Relaxed point defects in GeSi2O6 (C2/c)

Each is one defect in a periodic cell, named by the atoms that it adds and removes. Nearby atoms may have rearranged, and its site needn't be the most stable one. Unless it was free, the lattice is the bulk crystal's, which may come from another functional.

O in place of one Si atom (Ge12O73Si23, charge -3, atomic moments summing to 0.9 μB), loosely relaxed in r2SCAN:
108
Lattice="1.7988 -8.4532 -4.9356 -1.0771 4.2266 -9.8736 11.148 0 -4.9309" pbc="T T T"
Ge 11.42 -3.568 -18.486
O 7.688 -4.192 -17.46
O 7.228 -1.927 -16.225
Ge 10.501 -5.036 -15.97
Si 7.718 -3.432 -16.039
O 9.285 -3.605 -15.467
O 6.74 -4.199 -15.026
O 3.983 -4.277 -14.633
O 8.637 0.129 -14.544
O 6.18 -0.622 -14.153
O 10.865 -4.9 -14.116
O 1.865 -2.584 -13.786
O 11.026 -2.33 -13.777
O 6.289 1.928 -13.739
Si 3.082 -5.051 -13.561
Si 6.807 -4.965 -13.61
Si 7.727 -0.744 -13.553
Si 6.773 3.433 -13.57
O 8.211 -2.252 -13.474
Ge 4.852 0.779 -13.505
Ge 9.593 -3.438 -13.431
O 8.36 -4.881 -13.108
O 3.727 -0.536 -12.997
O 8.35 3.577 -12.977
O 5.841 -4.202 -12.562
O 0.883 -0.266 -12.462
O 10.565 -0.061 -12.481
O 3.074 -4.34 -12.128
O 7.75 -0.05 -12.109
O 9.866 -3.59 -11.665
O 0.645 -3.671 -11.642
O 5.292 0.715 -11.587
O 0.726 2.173 -11.393
O 5.402 -1.935 -11.293
Ge 3.988 -0.818 -11.253
O 10.08 2.246 -11.312
O 10.138 -6.18 -11.232
Si 1.141 0.636 -11.156
O 7.347 -6.055 -11.061
Si 5.878 -3.449 -11.14
Si 10.572 0.743 -11.107
Si 6.844 0.751 -11.052
Ge 8.836 -4.929 -10.978
Si 2.203 -3.528 -11.042
O 2.668 -2.023 -10.872
O 7.333 2.265 -10.901
O 7.4 -3.46 -10.571
O 2.72 0.568 -10.614
O 12.161 -7.902 -10.505
O 4.946 -4.236 -10.071
O 0.269 0.001 -9.972
O 9.66 -0.026 -10.047
O 2.201 -4.282 -9.625
O 6.903 -0.01 -9.645
O 11.536 -4.025 -9.537
O 8.894 -4.834 -9.179
O 4.381 -0.602 -9.242
O -0.285 3.43 -9.223
O 4.504 1.984 -8.921
O 4.451 -6.437 -8.763
Ge 7.823 -3.462 -8.691
O 9.168 -2.251 -8.744
Ge 3.167 0.798 -8.731
Si 1.249 -5.038 -8.565
Si 4.941 -4.92 -8.62
Si 0.344 -0.828 -8.608
Si 5.935 -0.779 -8.615
Si 9.659 -0.764 -8.631
O 1.756 1.897 -8.478
O 1.701 -6.569 -8.433
O 11.387 -6.416 -8.396
O 6.402 -2.29 -8.401
Si 11.649 -4.844 -8.171
O 1.935 -0.614 -8.096
O 6.477 -4.847 -8.011
O 4.03 -4.103 -7.575
O 8.788 0.068 -7.58
O 5.976 0.03 -7.226
O 1.264 -4.37 -7.133
O 10.614 -4.305 -7.092
O 3.495 0.765 -6.776
O 3.499 -7.897 -6.744
O 8.107 -3.592 -6.71
O 3.883 -1.69 -6.482
Ge 6.893 -5.024 -6.152
Si 4.112 -3.265 -6.199
Ge 2.361 -0.698 -6.218
Si 5.084 0.89 -6.206
Si 5.058 -7.684 -6.134
Si 9.664 -3.47 -6.14
O 1.053 -1.926 -6.066
Si 8.793 0.776 -6.148
O 10.15 -1.946 -6.028
O 5.516 -6.182 -5.942
Si 1.303 -3.5 -5.79
O 0.999 0.659 -5.604
O 5.591 -3.615 -5.549
O 2.847 -3.627 -5.279
O 7.881 -0.044 -5.107
O 2.793 -5.98 -4.951
O 5.082 0.222 -4.743
O 2.642 -0.542 -4.3
Si 4.213 -0.646 -3.711
Ge 1.331 0.799 -3.703
O 4.666 -2.147 -3.574
O 0.108 -0.66 -3.157
O 4.192 0.045 -2.276
Ge 0.446 -0.884 -1.265

O in place of one Ge atom (Ge11O73Si24, charge -2), loosely relaxed in r2SCAN:
108
Lattice="1.7988 -8.4532 -4.9356 -1.0771 4.2266 -9.8736 11.148 0 -4.9309" pbc="T T T"
O 7.682 -4.181 -17.504
O 11.682 -3.542 -16.303
O 7.205 -1.97 -16.204
Ge 10.567 -4.964 -16.135
Si 7.683 -3.491 -16.064
O 9.218 -3.573 -15.445
O 6.753 -4.291 -15.022
O 3.983 -4.149 -14.57
O 8.666 -0.029 -14.605
O 10.851 -4.834 -14.083
O 6.181 -0.639 -14.129
O 6.288 1.967 -13.803
O 10.982 -2.237 -13.699
Si 3.007 -4.979 -13.563
Si 6.807 -5.016 -13.598
Ge 9.626 -3.438 -13.599
Ge 4.956 0.816 -13.557
Si 6.868 3.464 -13.585
O 1.675 -2.241 -13.455
Si 7.747 -0.779 -13.527
Si 2.16 -0.672 -13.534
O 8.212 -2.294 -13.326
O 8.361 -4.873 -13.008
O 3.72 -0.629 -12.981
O 8.326 3.435 -12.943
O 1.213 0.137 -12.554
O 10.57 0.101 -12.563
O 5.885 -4.236 -12.544
O 3.035 -4.269 -12.119
O 7.765 0.025 -12.147
O 9.963 -3.625 -11.68
O 5.295 0.639 -11.662
O 10.119 -6.243 -11.361
O 0.754 2.325 -11.356
O 5.462 -1.968 -11.294
O 10.135 2.285 -11.186
Ge 8.759 -5.094 -11.137
Si 2.101 -3.485 -11.055
Si 5.915 -3.494 -11.129
Si 11.529 -3.433 -11.132
Ge 4.053 -0.841 -11.074
Si 1.234 0.836 -11.11
Si 6.871 0.812 -11.064
Si 10.577 0.771 -11.108
O 12.173 -7.854 -10.986
O 7.343 -6.211 -10.918
O 2.666 -1.962 -10.903
O 7.35 2.299 -10.804
O 7.486 -3.655 -10.539
O 2.809 0.639 -10.533
O 5.005 -4.281 -10.078
O 9.655 -0.103 -10.123
O 0.32 0.007 -10.084
O 11.558 -4.063 -9.662
O 6.857 -0.011 -9.692
O 2.289 -4.214 -9.608
O -0.261 3.466 -9.264
O 9.117 -4.933 -9.218
O 4.398 -0.655 -9.193
O 9.245 -2.373 -8.864
O 4.516 -6.538 -8.83
O 4.583 1.902 -8.805
Si 4.993 -5.027 -8.667
Ge 7.824 -3.467 -8.652
Si 9.682 -0.828 -8.688
Si 0.324 -0.727 -8.661
Si 1.279 -4.989 -8.631
Si 10.688 -4.897 -8.634
Si 5.978 -0.791 -8.617
Ge 3.146 0.812 -8.634
O 1.717 -6.523 -8.485
O 6.434 -2.316 -8.474
O 1.808 1.978 -8.452
O 11.42 -6.365 -8.391
O 6.574 -4.893 -8.082
O 11.25 -0.687 -8.147
O 1.903 -0.613 -8.08
O 8.606 -0.133 -7.707
O 4.112 -4.216 -7.603
O 1.329 -4.258 -7.188
O 10.626 -4.295 -7.17
O 5.968 -0.085 -7.184
O 3.505 -7.814 -6.761
O 8.147 -3.631 -6.741
O 3.505 0.61 -6.727
O 3.606 -1.979 -6.337
Si 8.808 0.666 -6.301
Ge 6.907 -5.048 -6.164
Si 4.097 -3.49 -6.186
Ge 2.236 -0.788 -6.169
Si 5.041 -7.707 -6.145
Si 9.71 -3.487 -6.131
O 0.827 -1.909 -6.06
Si 5.071 0.727 -6.136
O 5.514 -6.179 -6.007
O 10.164 -1.985 -6.022
O 5.661 -3.614 -5.591
O 1.005 0.622 -5.602
O 3.193 -4.323 -5.143
O 7.916 -0.015 -5.139
O 5.074 -0.009 -4.719
O 1.468 -6.517 -4.308
O 2.59 -0.652 -4.276
Si 4.141 -0.786 -3.67
Ge 1.293 0.772 -3.675
O 4.589 -2.317 -3.521
O 4.181 -0.054 -2.248
Ge 0.387 -0.775 -1.136

O in place of one Ge atom (Ge11O73Si24, charge -4), loosely relaxed in r2SCAN:
108
Lattice="1.7988 -8.4532 -4.9356 -1.0771 4.2266 -9.8736 11.148 0 -4.9309" pbc="T T T"
O 7.633 -4.295 -17.45
O 11.682 -3.526 -16.329
O 7.26 -1.928 -16.254
Ge 10.575 -4.954 -16.146
Si 7.714 -3.455 -16.092
O 9.235 -3.582 -15.441
O 6.772 -4.187 -14.997
O 4.082 -4.443 -14.634
O 8.676 0.008 -14.625
O 2.814 -2.259 -14.529
O 10.858 -4.844 -14.082
O 6.204 -0.632 -14.137
O 6.311 1.949 -13.778
O 1.531 -2.377 -13.654
O 10.997 -2.268 -13.699
Si 2.201 -0.869 -13.658
Si 3.02 -5.053 -13.557
Si 6.76 -4.951 -13.601
Ge 9.628 -3.447 -13.583
Si 6.876 3.481 -13.573
Si 7.766 -0.746 -13.541
Ge 4.938 0.865 -13.529
O 8.254 -2.253 -13.328
O 8.322 -4.832 -12.99
O 3.73 -0.528 -12.945
O 8.332 3.332 -12.933
O 5.84 -4.166 -12.543
O 1.275 -0.119 -12.528
O 10.548 0.038 -12.535
O 3.032 -4.241 -12.162
O 7.764 0.03 -12.141
O 9.966 -3.631 -11.656
O 5.306 0.69 -11.619
O 0.661 2.203 -11.47
O 10.028 -6.237 -11.317
O 5.422 -1.911 -11.272
Si 1.193 0.737 -11.193
O 10.177 2.302 -11.22
Ge 8.709 -5.046 -11.106
Si 2.1 -3.471 -11.081
Si 5.864 -3.436 -11.121
Ge 4.013 -0.773 -11.088
Si 10.575 0.776 -11.111
Si 11.533 -3.569 -11.021
Si 6.883 0.82 -11.047
O 7.255 -6.136 -10.937
O 2.688 -1.971 -10.887
O 12.195 -7.813 -10.795
O 7.4 2.284 -10.747
O 7.426 -3.554 -10.561
O 2.763 0.647 -10.514
O 0.311 -0.018 -10.067
O 9.622 -0.027 -10.102
O 4.968 -4.223 -10.05
O 11.481 -4.379 -9.651
O 6.861 -0.017 -9.676
O 2.272 -4.209 -9.625
O -0.222 3.362 -9.295
O 8.968 -4.81 -9.237
O 4.378 -0.602 -9.182
O 4.483 -6.501 -8.859
O 9.169 -2.262 -8.864
O 4.513 1.973 -8.812
Ge 7.799 -3.408 -8.664
Si 0.319 -0.756 -8.653
Si 9.646 -0.742 -8.657
Si 10.525 -5.193 -8.596
Si 1.282 -4.992 -8.63
Si 4.967 -4.999 -8.645
Si 5.949 -0.749 -8.594
Ge 3.119 0.816 -8.612
O 1.736 -6.521 -8.502
O 10.642 -6.716 -8.442
O 6.388 -2.276 -8.421
O 1.745 1.9 -8.297
O 6.538 -4.838 -8.074
O 11.219 -0.649 -8.139
O 1.881 -0.668 -8.045
O 8.659 0.004 -7.645
O 4.074 -4.243 -7.545
O 1.317 -4.297 -7.176
O 10.615 -4.305 -7.235
O 5.944 -0.005 -7.182
O 3.483 -7.876 -6.773
O 8.143 -3.599 -6.747
O 3.479 0.616 -6.718
O 3.66 -1.929 -6.398
Ge 6.949 -5.016 -6.166
Si 4.084 -3.454 -6.151
Si 9.734 -3.492 -6.185
Si 8.831 0.723 -6.172
O 10.147 -1.975 -6.069
Ge 2.223 -0.847 -6.14
Si 5.032 0.782 -6.125
Si 4.953 -7.645 -6.003
O 5.623 -6.182 -6.032
O 0.877 -2.047 -5.914
O 5.645 -3.603 -5.565
O 0.989 0.566 -5.6
O 7.877 -0.135 -5.185
O 3.111 -4.082 -5.053
O 5.057 0.091 -4.689
O 2.603 -0.631 -4.267
Ge 1.308 0.757 -3.671
Si 4.152 -0.692 -3.605
O 4.633 -2.207 -3.475
O 4.107 0.059 -2.216
Ge 0.376 -0.779 -1.152

O in place of one Ge atom (Ge11O73Si24, charge -1, atomic moments summing to 0.9 μB), loosely relaxed in r2SCAN:
108
Lattice="1.7988 -8.4532 -4.9356 -1.0771 4.2266 -9.8736 11.148 0 -4.9309" pbc="T T T"
O 7.682 -4.163 -17.494
O 11.677 -3.54 -16.312
O 7.218 -1.955 -16.195
Ge 10.561 -4.969 -16.12
Si 7.684 -3.481 -16.051
O 9.223 -3.575 -15.439
O 6.752 -4.278 -15.013
O 3.997 -4.176 -14.578
O 8.666 0.001 -14.587
O 10.851 -4.843 -14.076
O 6.183 -0.635 -14.126
O 6.281 1.972 -13.789
O 1.57 -2.288 -13.696
O 10.995 -2.253 -13.675
Si 3.017 -4.995 -13.572
Si 6.8 -5.017 -13.597
Ge 9.622 -3.437 -13.596
Si 2.181 -0.698 -13.566
Ge 4.961 0.806 -13.56
Si 6.861 3.459 -13.553
Si 7.751 -0.774 -13.521
O 8.215 -2.29 -13.335
O 8.357 -4.879 -12.999
O 3.718 -0.687 -13.001
O 8.33 3.456 -12.934
O 10.572 0.096 -12.553
O 5.88 -4.242 -12.536
O 1.202 0.002 -12.541
O 3.009 -4.25 -12.15
O 7.765 0.016 -12.133
O 9.948 -3.611 -11.674
O 5.286 0.618 -11.666
O 0.778 2.251 -11.408
O 10.137 -6.201 -11.293
O 5.459 -1.971 -11.282
O 10.135 2.285 -11.178
Ge 8.735 -5.069 -11.131
Si 5.908 -3.497 -11.125
Si 11.515 -3.404 -11.142
Ge 4.049 -0.856 -11.072
Si 1.239 0.762 -11.12
Si 6.864 0.804 -11.059
Si 10.582 0.772 -11.102
Si 2.091 -3.498 -11.047
O 12.199 -7.836 -10.913
O 7.349 -6.213 -10.894
O 2.647 -1.97 -10.943
O 7.338 2.297 -10.813
O 7.478 -3.643 -10.527
O 2.809 0.612 -10.541
O 4.994 -4.282 -10.076
O 9.671 -0.098 -10.101
O 0.312 -0.021 -10.077
O 6.866 -0.009 -9.677
O 2.285 -4.22 -9.603
O 11.533 -3.997 -9.648
O -0.248 3.461 -9.308
O 9.097 -4.913 -9.206
O 4.391 -0.659 -9.19
O 4.543 -6.543 -8.823
O 9.229 -2.354 -8.825
O 4.572 1.905 -8.816
Si 4.998 -5.024 -8.664
Si 9.686 -0.817 -8.672
Si 1.278 -4.991 -8.616
Si 10.649 -4.836 -8.643
Ge 7.8 -3.452 -8.634
Si 5.966 -0.781 -8.613
Si 0.327 -0.739 -8.645
Ge 3.147 0.806 -8.635
O 1.735 -6.521 -8.45
O 11.459 -6.334 -8.506
O 6.42 -2.306 -8.454
O 1.796 1.961 -8.448
O 6.575 -4.883 -8.074
O 11.248 -0.665 -8.097
O 1.909 -0.614 -8.077
O 8.672 -0.068 -7.661
O 4.102 -4.23 -7.6
O 1.312 -4.266 -7.168
O 5.986 -0.06 -7.186
O 10.629 -4.327 -7.149
O 3.521 -7.846 -6.76
O 8.151 -3.623 -6.732
O 3.511 0.614 -6.726
O 3.613 -1.975 -6.345
Si 8.782 0.708 -6.25
Ge 6.908 -5.05 -6.159
Si 4.103 -3.483 -6.195
Ge 2.248 -0.782 -6.171
Si 5.068 -7.726 -6.149
Si 9.71 -3.483 -6.122
O 0.826 -1.887 -6.067
Si 5.075 0.725 -6.128
O 5.523 -6.195 -6.005
O 10.182 -1.975 -6.045
O 5.662 -3.622 -5.592
O 1.01 0.631 -5.591
O 3.188 -4.308 -5.151
O 7.929 -0.008 -5.106
O 5.083 -0.04 -4.725
O 1.41 -6.309 -4.497
O 2.59 -0.657 -4.275
Si 4.145 -0.811 -3.675
Ge 1.322 0.788 -3.684
O 4.572 -2.352 -3.524
O 4.195 -0.079 -2.253
Ge 0.458 -0.836 -1.186

O in place of one Ge atom (Ge11O73Si24, charge -3, atomic moments summing to 0.9 μB), loosely relaxed in r2SCAN:
108
Lattice="1.7988 -8.4532 -4.9356 -1.0771 4.2266 -9.8736 11.148 0 -4.9309" pbc="T T T"
O 7.685 -4.222 -17.495
O 11.7 -3.536 -16.355
O 7.185 -1.978 -16.228
Ge 10.574 -4.958 -16.146
Si 7.693 -3.487 -16.079
O 9.227 -3.572 -15.451
O 6.766 -4.276 -15.022
O 4.013 -4.232 -14.591
O 8.663 -0.019 -14.61
O 10.855 -4.823 -14.089
O 6.179 -0.647 -14.134
O 6.3 1.932 -13.755
O 2.116 -2.426 -13.734
O 10.984 -2.234 -13.716
Si 3.021 -5.019 -13.56
Si 6.801 -5.004 -13.601
Ge 9.627 -3.431 -13.594
Si 2.094 -0.761 -13.608
Si 6.879 3.441 -13.581
Si 7.743 -0.768 -13.535
Ge 4.93 0.824 -13.545
O 8.218 -2.282 -13.338
O 8.355 -4.852 -13.007
O 3.697 -0.561 -12.991
O 8.338 3.354 -12.941
O 5.868 -4.221 -12.554
O 1.227 -0.044 -12.48
O 10.556 0.067 -12.525
O 3.04 -4.307 -12.114
O 7.762 0.016 -12.143
O 9.96 -3.61 -11.673
O 5.295 0.649 -11.642
O 0.761 2.281 -11.428
O 10.074 -6.238 -11.337
O 5.435 -1.952 -11.317
O 10.159 2.299 -11.186
Ge 8.735 -5.062 -11.128
Si 2.111 -3.497 -11.06
Si 5.891 -3.473 -11.141
Si 11.52 -3.483 -11.062
Ge 4.031 -0.817 -11.113
Si 1.228 0.796 -11.127
Si 6.873 0.81 -11.059
Si 10.576 0.778 -11.09
O 7.299 -6.164 -10.953
O 2.678 -1.982 -10.916
O 12.204 -7.872 -10.843
O 7.372 2.288 -10.778
O 7.452 -3.595 -10.56
O 2.798 0.63 -10.523
O 4.985 -4.251 -10.074
O 9.646 -0.058 -10.089
O 0.303 0.047 -10.045
O 6.866 -0.026 -9.69
O 2.272 -4.206 -9.598
O 11.473 -4.168 -9.626
O -0.233 3.356 -9.274
O 9.002 -4.866 -9.233
O 4.39 -0.65 -9.201
O 9.205 -2.306 -8.853
O 4.491 -6.506 -8.829
O 4.576 1.916 -8.818
Si 4.972 -4.997 -8.66
Ge 7.817 -3.438 -8.66
O 10.905 -6.628 -8.622
Si 10.581 -5.094 -8.638
Si 1.271 -4.985 -8.612
Si 5.964 -0.78 -8.616
Si 9.668 -0.777 -8.648
Si 0.316 -0.725 -8.646
Ge 3.156 0.798 -8.633
O 1.722 -6.515 -8.472
O 6.411 -2.306 -8.447
O 1.817 1.945 -8.412
O 6.54 -4.877 -8.069
O 1.89 -0.633 -8.06
O 4.09 -4.196 -7.586
O 8.658 -0.042 -7.648
O 10.613 -4.402 -7.189
O 1.308 -4.278 -7.162
O 5.956 -0.048 -7.198
O 8.153 -3.638 -6.753
O 3.517 -7.824 -6.749
O 3.494 0.63 -6.731
O 3.657 -1.912 -6.377
Ge 6.901 -5.038 -6.163
Si 9.735 -3.536 -6.173
Si 4.125 -3.427 -6.187
Ge 2.235 -0.797 -6.156
Si 8.844 0.704 -6.191
Si 5.059 0.763 -6.152
Si 5.045 -7.696 -6.122
O 10.204 -2.036 -6.091
O 5.498 -6.164 -5.953
O 0.869 -1.968 -5.983
O 5.682 -3.579 -5.599
O 1.002 0.608 -5.592
O 7.897 -0.121 -5.169
O 3.208 -4.145 -5.101
O 5.081 0.059 -4.722
O 1.916 -6.135 -4.329
O 2.609 -0.624 -4.268
Si 4.166 -0.729 -3.666
Ge 1.299 0.776 -3.661
O 4.622 -2.244 -3.503
O 0.104 -0.659 -3.198
O 4.202 0.025 -2.258
Ge 0.397 -0.802 -1.141

O in place of one Ge atom (Ge11O73Si24, charge +1, atomic moments summing to 0.8 μB), loosely relaxed in r2SCAN:
108
Lattice="1.7988 -8.4532 -4.9356 -1.0771 4.2266 -9.8736 11.148 0 -4.9309" pbc="T T T"
O 11.406 -2.796 -18.47
O 7.702 -4.147 -17.482
O 11.692 -3.521 -16.296
O 7.263 -1.932 -16.194
Ge 10.609 -4.96 -15.959
Si 7.7 -3.462 -16.034
O 9.247 -3.617 -15.412
O 6.766 -4.263 -15.008
O 3.99 -4.164 -14.599
O 8.657 0.035 -14.604
O 10.866 -4.87 -14.058
O 6.17 -0.638 -14.144
O 1.445 -2.177 -13.871
O 6.246 1.962 -13.813
O 11.008 -2.272 -13.687
Si 3.033 -4.991 -13.598
Si 6.794 -4.995 -13.586
Si 7.745 -0.769 -13.562
Si 2.107 -0.611 -13.583
Ge 4.922 0.773 -13.603
Ge 9.612 -3.413 -13.542
Si 6.794 3.432 -13.548
O 8.212 -2.279 -13.355
O 8.364 -4.861 -12.991
O 3.648 -0.689 -13.014
O 8.27 3.262 -12.797
O 5.874 -4.212 -12.538
O 1.136 -0.01 -12.505
O 10.558 0.075 -12.539
O 2.966 -4.21 -12.202
O 7.766 0.009 -12.163
O 9.973 -3.616 -11.651
O 5.263 0.609 -11.701
O 0.779 2.258 -11.387
O 10.135 -6.203 -11.296
O 5.456 -1.941 -11.285
O 10.148 2.29 -11.169
Ge 8.736 -5.068 -11.113
Si 5.914 -3.469 -11.126
Si 11.552 -3.431 -11.129
Ge 4.03 -0.847 -11.077
Si 6.827 0.741 -11.111
Si 1.224 0.764 -11.09
Si 10.587 0.764 -11.099
Si 2.139 -3.493 -11.027
O 12.265 -7.748 -10.872
O 7.344 -6.194 -10.881
O 2.637 -1.967 -10.907
O 7.331 2.285 -10.925
O 7.487 -3.627 -10.529
O 2.797 0.612 -10.537
O 4.986 -4.255 -10.089
O 9.656 -0.076 -10.097
O 0.295 -0.012 -10.051
O 11.632 -4.147 -9.682
O 6.865 0.058 -9.674
O 2.289 -4.268 -9.622
O -0.261 3.431 -9.338
O 9.125 -4.9 -9.199
O 4.397 -0.629 -9.194
O 4.568 -6.54 -8.851
O 9.247 -2.351 -8.838
O 4.565 1.928 -8.817
Si 5.012 -5.018 -8.686
Si 9.693 -0.814 -8.68
Si 1.312 -5.02 -8.593
Si 10.66 -4.79 -8.626
Ge 7.8 -3.425 -8.641
Si 0.324 -0.748 -8.63
Si 5.966 -0.748 -8.606
Ge 3.154 0.811 -8.627
O 6.428 -2.269 -8.475
O 1.75 -6.551 -8.417
O 1.79 1.972 -8.435
O 11.296 -6.368 -8.33
O 6.589 -4.863 -8.095
O 1.905 -0.61 -8.069
O 8.698 -0.057 -7.66
O 4.1 -4.241 -7.621
O 1.342 -4.262 -7.184
O 10.661 -4.211 -7.163
O 6.013 -0.023 -7.182
O 3.541 -7.858 -6.788
O 8.152 -3.601 -6.744
O 3.515 0.623 -6.727
O 3.647 -1.952 -6.389
Si 8.835 0.731 -6.269
Si 5.092 -7.724 -6.177
Ge 6.92 -5.049 -6.188
Si 4.115 -3.464 -6.235
Ge 2.263 -0.795 -6.181
Si 9.7 -3.424 -6.126
Si 5.077 0.743 -6.128
O 5.542 -6.195 -6.033
O 0.852 -1.917 -6.021
O 10.159 -1.909 -6.029
O 5.665 -3.627 -5.621
O 1.014 0.625 -5.597
O 3.179 -4.246 -5.17
O 8.093 0.001 -5.044
O 5.125 -0.044 -4.733
O 2.613 -0.654 -4.293
Si 4.167 -0.81 -3.691
Ge 1.364 0.781 -3.713
O 4.565 -2.36 -3.542
O 0.116 -0.676 -3.184
O 4.22 -0.086 -2.268
Ge 0.46 -0.812 -1.264

Si in place of one O atom (Ge12O71Si25, charge +2), loosely relaxed in r2SCAN:
108
Lattice="1.7988 -8.4532 -4.9356 -1.0771 4.2266 -9.8736 11.148 0 -4.9309" pbc="T T T"
Ge 11.017 -3.172 -17.837
O 7.663 -4.165 -17.437
O 11.695 -3.523 -16.197
O 7.284 -1.888 -16.19
Si 7.713 -3.419 -16.015
Ge 10.448 -5.152 -15.804
O 9.256 -3.633 -15.362
O 6.757 -4.173 -14.974
O 4.14 -4.169 -14.6
O 8.714 0.083 -14.624
O 6.229 -0.577 -14.149
O 10.864 -4.928 -13.999
Si 2.27 -0.897 -13.795
O 6.359 2.004 -13.764
O 11.042 -2.332 -13.655
Si 3.185 -5.005 -13.624
Si 6.783 -4.988 -13.597
Si 7.798 -0.702 -13.557
Ge 4.996 0.819 -13.592
Ge 9.596 -3.398 -13.479
Si 6.815 3.51 -13.525
O 8.246 -2.216 -13.345
O 3.752 -0.714 -13.083
O 8.334 -4.811 -12.96
O 8.324 3.648 -12.746
O 1.232 -0.496 -12.598
O 10.59 0.07 -12.6
O 5.817 -4.286 -12.518
O 2.897 -4.266 -12.243
O 7.821 0.09 -12.167
O 5.295 0.592 -11.698
O 9.965 -3.587 -11.606
O 0.874 1.996 -11.589
O 5.481 -1.956 -11.342
Si 1.266 0.46 -11.268
O 10.097 2.294 -11.257
O 10.057 -6.125 -11.244
Si 10.588 0.772 -11.165
Ge 8.671 -4.996 -11.065
Si 5.893 -3.482 -11.136
Ge 4.082 -0.859 -11.139
Si 6.847 0.717 -11.065
Si 2.205 -3.54 -10.976
Si 11.552 -3.507 -11.044
O 7.286 -6.14 -10.875
O 2.746 -2.053 -10.892
O 12.3 -7.457 -10.824
O 7.227 2.24 -10.766
O 2.807 0.5 -10.634
O 7.447 -3.567 -10.534
O 4.951 -4.23 -10.074
O 0.321 -0.173 -10.148
O 9.679 -0.016 -10.11
O 11.559 -4.338 -9.651
O 6.918 -0.109 -9.702
O 2.282 -4.339 -9.604
O -0.079 3.757 -9.553
O 9.012 -4.753 -9.162
O 4.408 -0.628 -9.222
O 4.532 1.946 -8.904
O 4.594 -6.515 -8.824
O 9.167 -2.223 -8.816
Si 5.022 -4.978 -8.659
Si 0.344 -0.803 -8.671
Si 9.667 -0.721 -8.685
Ge 3.174 0.771 -8.688
Ge 7.778 -3.362 -8.627
Si 5.96 -0.761 -8.598
O 1.75 1.914 -8.573
Si 1.307 -5.061 -8.55
Si 10.532 -4.826 -8.52
O 1.778 -6.588 -8.442
O 6.357 -2.293 -8.378
O 6.587 -4.831 -8.064
O 1.915 -0.644 -8.1
O 10.709 -6.331 -7.974
O 4.09 -4.229 -7.594
O 8.807 0.084 -7.602
O 10.714 -3.885 -7.239
O 6.025 0.062 -7.228
O 1.327 -4.335 -7.132
O 3.501 0.644 -6.776
O 3.561 -7.869 -6.704
O 8.175 -3.529 -6.719
O 3.711 -1.894 -6.409
Si 5.196 -7.705 -6.177
Ge 6.955 -4.997 -6.174
Si 4.156 -3.412 -6.228
Ge 2.271 -0.823 -6.216
Si 5.064 0.789 -6.165
Si 8.862 0.868 -6.211
Si 9.714 -3.323 -6.113
O 5.567 -6.166 -6.011
O 0.908 -1.995 -5.954
O 10.236 -1.797 -5.891
O 1.021 0.626 -5.659
O 5.704 -3.591 -5.614
O 3.187 -4.129 -5.15
O 8.145 0.051 -5.03
Si 2.362 -7.234 -4.818
O 5.138 -0.013 -4.775
O 2.63 -0.618 -4.307
Ge 1.403 0.818 -3.805
Si 4.208 -0.795 -3.731
O 4.638 -2.325 -3.546
O 0.151 -0.681 -3.232
O 4.234 -0.072 -2.303
Ge 0.635 -1.095 -1.507
